Relaxed point defects in ScGa3N4 (Cm)

Each is one defect in a periodic cell, named by the atoms that it adds and removes. Nearby atoms may have rearranged, and its site needn't be the most stable one. Unless it was free, the lattice is the bulk crystal's, which may come from another functional.

Ga in place of one N atom (Ga28N35Sc9, charge +3, atomic moments summing to 0.7 μB), loosely relaxed in r2SCAN:
72
Lattice="0 -9.7905 0 9.2368 0 4.9791 -8.6456 -4.8952 4.9909" pbc="T T T"
Sc 0.053 -6.571 0.039
Sc 0.053 -3.218 0.045
N 0.096 -4.898 1.184
N 0.053 -8.286 1.375
N 0.053 -1.507 1.373
Ga 1.973 -8.123 2.125
Ga 1.841 -4.895 2.06
Ga 1.973 -1.665 2.123
Ga -1.64 -7.814 2.271
Ga -1.651 -1.962 2.279
Ga -1.366 -4.894 2.442
Ga -0.324 -9.796 2.727
N 4.76 -8.138 3.426
N 4.755 -1.655 3.425
N -1.234 -6.504 3.545
N 4.776 -4.897 3.516
N -1.235 -3.288 3.541
N -4.427 -9.789 3.998
N 1.575 -8.095 4.045
N -4.523 -6.512 4.002
N 1.389 -4.891 3.958
N -4.521 -3.275 3.999
N 1.566 -1.683 4.042
Ga 6.428 -8.144 4.394
Ga 6.425 -1.644 4.393
Ga -5.441 -11.417 4.505
Ga -5.441 -8.163 4.506
Ga 0.491 -6.527 4.522
Ga -5.503 -4.892 4.515
Ga 6.462 -4.893 4.503
Ga 0.489 -3.256 4.519
Ga 0.905 -9.782 4.8
Sc -2.496 -9.794 4.874
Sc 3.234 -4.899 4.919
Sc -2.705 -13.055 5.012
Sc 3.435 -8.12 5.025
Sc -2.707 -6.531 5.015
Sc 3.43 -1.675 5.023
N -2.534 -11.351 6.14
N -2.534 -8.237 6.141
N 3.318 -9.793 6.199
N 3.339 -6.475 6.19
N -2.557 -4.897 6.184
N 3.339 -3.322 6.186
N 5.95 -8.112 6.371
N 5.943 -1.68 6.363
N -5.801 -11.401 6.471
N -5.802 -8.178 6.472
N 0.149 -6.535 6.481
N -5.821 -4.893 6.493
N 6.123 -4.897 6.484
N 0.148 -3.255 6.479
N 0.194 -9.79 6.571
Ga 5.077 -9.792 7.05
Ga -0.825 -4.895 7.025
Ga -0.819 -11.422 7.068
Ga -0.82 -8.159 7.069
Ga 5.026 -6.442 7.065
Ga 5.028 -3.348 7.061
Ga -4.011 -11.375 7.391
Ga -4.011 -8.21 7.391
Ga 1.899 -6.531 7.432
Ga -4.032 -4.897 7.404
Ga 1.899 -3.265 7.429
Ga 1.937 -9.792 7.543
N 2.08 -11.446 8.548
N 2.046 -4.897 8.51
N 2.078 -8.142 8.551
N -1.186 -11.428 9.001
N -1.187 -8.149 9.002
N -1.253 -4.894 8.953
Sc 0.565 -4.897 9.877

Ga in place of one N atom (Ga28N35Sc9, charge +1, atomic moments summing to 0.7 μB), loosely relaxed in r2SCAN:
72
Lattice="0 -9.7905 0 9.2368 0 4.9791 -8.6456 -4.8952 4.9909" pbc="T T T"
Sc 0.033 -6.587 0.056
Sc 0.036 -3.204 0.056
N 0.112 -4.897 1.166
N 0.047 -8.26 1.392
N 0.051 -1.534 1.384
Ga 1.935 -8.124 2.15
Ga 1.851 -4.893 2.051
Ga 1.937 -1.661 2.148
Ga -1.713 -7.898 2.397
Ga -1.35 -4.894 2.424
Ga -1.716 -1.888 2.393
Ga -0.465 -9.794 2.811
N 4.77 -8.138 3.412
N 4.768 -1.653 3.41
N -1.217 -6.451 3.534
N 4.775 -4.896 3.499
N -1.217 -3.337 3.53
N 1.405 -4.892 3.949
N -4.443 -9.788 3.994
N -4.518 -6.505 3.998
N -4.515 -3.28 3.996
N 1.65 -8.049 4.074
N 1.645 -1.731 4.073
Ga 6.434 -8.138 4.391
Ga 6.433 -1.653 4.389
Ga -5.444 -11.418 4.5
Ga -5.443 -8.159 4.502
Ga 0.505 -6.531 4.505
Ga -5.508 -4.891 4.527
Ga 6.461 -4.895 4.488
Ga 0.504 -3.252 4.503
Ga 0.836 -9.782 4.714
Sc -2.471 -9.792 4.798
Sc 3.233 -4.899 4.91
Sc -2.678 -13.049 4.992
Sc -2.68 -6.534 4.994
Sc 3.466 -1.673 5.047
Sc 3.469 -8.123 5.05
N -2.521 -11.353 6.123
N -2.52 -8.232 6.123
N 3.343 -9.795 6.225
N 3.33 -6.456 6.202
N -2.558 -4.897 6.177
N 3.329 -3.342 6.199
N 5.91 -8.083 6.326
N 5.906 -1.71 6.321
N -5.797 -11.405 6.463
N -5.796 -8.171 6.466
N 0.15 -6.53 6.478
N -5.83 -4.892 6.499
N 6.127 -4.896 6.469
N 0.148 -3.26 6.476
N 0.228 -9.79 6.564
Ga -0.809 -11.408 7.048
Ga 5.102 -9.792 7.044
Ga -0.809 -8.173 7.048
Ga -0.829 -4.895 7.03
Ga 5.03 -3.354 7.05
Ga 5.029 -6.437 7.052
Ga -4.002 -11.381 7.367
Ga -4.002 -8.202 7.368
Ga 1.892 -6.525 7.441
Ga -4.039 -4.895 7.393
Ga 1.891 -3.273 7.439
Ga 1.943 -9.794 7.532
N 2.03 -4.899 8.537
N 2.071 -11.453 8.557
N 2.072 -8.137 8.557
N -1.187 -11.422 8.98
N -1.188 -8.159 8.981
N -1.241 -4.895 8.962
Sc 0.563 -4.896 9.952

Ga in place of one N atom (Ga28N35Sc9, charge +5, atomic moments summing to 0.6 μB), loosely relaxed in r2SCAN:
72
Lattice="0 -9.7905 0 9.2368 0 4.9791 -8.6456 -4.8952 4.9909" pbc="T T T"
Sc 0.007 -6.513 0.017
Sc 0.008 -3.279 0.018
N 0.141 -8.199 1.216
N 0.162 -4.897 1.222
N 0.138 -1.594 1.216
Ga 1.865 -4.894 2.097
Ga 1.714 -7.905 2.197
Ga 1.715 -1.879 2.193
Ga -1.307 -4.894 2.44
Ga -1.314 -11.379 2.503
Ga -1.314 -8.203 2.5
Ga 4.597 -3.27 2.477
Ga 5.165 -9.79 2.979
N -1.206 -6.53 3.486
N 4.731 -4.896 3.544
N -1.206 -3.26 3.488
N -1.201 -9.789 3.583
N 4.731 -8.076 3.655
N 4.732 -1.715 3.654
N 7.184 -9.788 3.899
N -4.563 -9.791 4.009
N 7.42 -6.502 4.004
N 1.453 -4.892 4.02
N 7.422 -3.285 4.004
N 1.456 -11.43 4.057
N 1.457 -8.142 4.061
N -4.568 -6.393 4.058
N -4.573 -3.4 4.058
Ga -5.53 -11.44 4.503
Ga -5.529 -8.143 4.504
Ga 0.449 -6.501 4.495
Ga 6.432 -4.893 4.493
Ga 0.45 -3.283 4.495
Ga 0.474 -9.786 4.558
Ga 6.455 -8.042 4.594
Ga 6.455 -1.745 4.594
Sc -2.601 -12.992 4.986
Sc -2.728 -9.793 4.998
Sc 9.113 -9.791 4.961
Sc -2.599 -6.595 4.986
Sc 3.282 -4.896 4.988
Sc 3.27 -11.482 5.104
Sc 3.272 -8.1 5.109
Ga -4.764 -4.895 5.411
N -2.616 -11.418 6.213
N 3.392 -9.793 6.202
N -2.616 -8.17 6.214
N -2.837 -4.899 6.171
N 0.017 -13.026 6.429
N 0.015 -6.554 6.428
N 3.419 -6.404 6.411
N 3.42 -3.388 6.407
N -5.786 -11.431 6.495
N 6.168 -11.385 6.541
N 0.15 -9.791 6.511
N 6.166 -8.197 6.538
N -5.786 -8.149 6.495
N 6.161 -4.894 6.492
Ga 5.304 -6.576 7.048
Ga -0.802 -4.896 7.04
Ga 5.303 -3.213 7.047
Ga -0.894 -11.369 7.068
Ga 5.11 -9.792 7.091
Ga -0.894 -8.214 7.069
Ga 1.703 -12.954 7.419
Ga 1.9 -9.793 7.447
Ga 1.7 -6.632 7.42
Ga -4.048 -11.417 7.468
Ga 3.593 -4.897 7.984
N 1.76 -4.898 8.375
N 2.029 -11.417 8.506
N 2.029 -8.17 8.505

Ga in place of one N atom (Ga28N35Sc9, charge -1, atomic moments summing to 0.7 μB), relaxed in r2SCAN:
72
Lattice="0 -9.7905 0 9.2368 0 4.9791 -8.6456 -4.8952 4.9909" pbc="T T T"
N -0.031 -8.067 1.217
N 0.095 -4.891 1.235
N -0.032 -1.719 1.211
Ga 1.827 -4.897 2.1
Ga 1.636 -7.992 2.185
Ga 1.63 -1.822 2.165
Ga -1.43 -11.431 2.504
Ga -1.43 -8.143 2.505
Ga -1.396 -4.894 2.464
N -1.239 -9.789 3.543
N 4.732 -4.897 3.507
N 4.914 -8.116 3.596
N -1.297 -6.504 3.569
N -1.29 -3.279 3.567
N 4.908 -1.674 3.594
N -4.497 -6.583 3.844
N -4.505 -3.227 3.864
N -4.54 -9.793 3.978
N 1.388 -4.89 4.019
N 1.336 -11.477 4.07
N 1.323 -8.085 4.091
Ga -5.474 -4.918 4.205
Ga -5.486 -11.438 4.495
Ga 0.44 -9.783 4.527
Ga -5.485 -8.146 4.488
Ga 6.427 -4.895 4.479
Ga 6.578 -8.165 4.559
Ga 0.377 -6.485 4.574
Ga 0.384 -3.293 4.57
Ga 6.574 -1.624 4.559
Sc 3.277 -8.192 4.859
Sc 3.281 -1.605 4.867
Sc -2.72 -9.792 4.982
Sc -2.769 -6.479 5.031
Sc 3.253 -4.898 4.957
Sc -2.761 -3.311 5.03
Sc -8.379 -4.892 5.093
N 3.372 -9.792 6.131
N 3.399 -6.581 6.089
N 3.403 -3.219 6.095
N -2.583 -11.429 6.18
N -2.584 -8.155 6.18
N -2.337 -4.895 6.239
N 6.108 -4.896 6.443
N 0.174 -13.017 6.52
N -5.815 -11.392 6.51
N 6.122 -11.395 6.487
N 0.142 -9.789 6.499
N -5.812 -8.187 6.507
N 6.126 -8.192 6.482
N 0.17 -6.555 6.524
Ga -5.741 -4.887 6.47
Ga 5.136 -6.572 6.95
Ga 5.096 -9.79 7.029
Ga 5.135 -3.229 6.964
Ga -0.846 -11.419 7.055
Ga -0.847 -8.156 7.052
Ga -0.675 -4.891 7.155
Ga 1.926 -9.792 7.403
Ga 1.944 -6.581 7.351
Ga 1.946 -3.216 7.356
Ga -4.024 -11.446 7.458
Ga -4.023 -8.139 7.459
Ga -3.743 -4.893 7.555
N 2.033 -4.898 8.298
N 2.074 -11.421 8.485
N 2.072 -8.165 8.484
N -1.214 -11.384 8.97
N -1.221 -8.192 8.967
N -1.072 -4.896 9.068
Sc 0.595 -11.386 9.946
Sc 0.588 -8.194 9.936
